Relaxed structures: Fm-3m Ag(110) on Cmcm Al2TiO5(010)

6 cells of Ag(110) on 2 of Al2TiO5(010), with [1-1-1] along [100]; the film is strained by +1.5% and −3.6% in the plane and +1.6% along its normal. The learned potential PET-MAD placed the film on the substrate, for up to three pairs of terminations. DFT then relaxed up to 6 Å on each side of the interface, with the rest of the substrate held and the rest of the film rigid, and the same atoms of each slab alone.

The strained slab of Fm-3m Ag(110) alone (Ag48), relaxed in r2SCAN+rVV10:
48
Lattice="7.1802 0 0 0 9.6411 0 0 0 24" pbc="T T F"
Ag 1.629 1.127 6.94
Ag 4.021 2.736 6.94
Ag 6.414 4.346 6.938
Ag 1.628 5.949 6.939
Ag 4.024 7.56 6.941
Ag 6.414 9.158 6.944
Ag 4.023 0.325 8.312
Ag 6.415 1.932 8.304
Ag 1.629 3.538 8.306
Ag 4.023 5.147 8.305
Ag 6.417 6.752 8.315
Ag 1.631 8.359 8.309
Ag 1.625 1.128 9.818
Ag 4.02 2.737 9.817
Ag 6.416 4.34 9.817
Ag 1.63 5.947 9.817
Ag 4.024 7.555 9.82
Ag 6.415 9.164 9.82
Ag 4.018 0.325 11.269
Ag 6.412 1.93 11.269
Ag 1.626 3.536 11.269
Ag 4.021 5.142 11.269
Ag 6.416 6.749 11.27
Ag 1.627 8.356 11.267
Ag 1.626 1.125 12.739
Ag 4.019 2.732 12.739
Ag 6.413 4.339 12.739
Ag 1.626 5.946 12.739
Ag 4.019 7.553 12.739
Ag 6.413 9.159 12.739
Ag 4.025 0.323 14.192
Ag 6.419 1.93 14.192
Ag 1.632 3.537 14.192
Ag 4.025 5.144 14.192
Ag 6.419 6.751 14.192
Ag 1.632 8.357 14.192
Ag 1.629 1.127 15.697
Ag 4.022 2.734 15.697
Ag 6.416 4.34 15.697
Ag 1.629 5.947 15.697
Ag 4.022 7.554 15.697
Ag 6.416 9.161 15.697
Ag 4.021 0.323 17.062
Ag 6.414 1.93 17.062
Ag 1.627 3.537 17.062
Ag 4.021 5.144 17.062
Ag 6.414 6.75 17.062
Ag 1.627 8.357 17.062
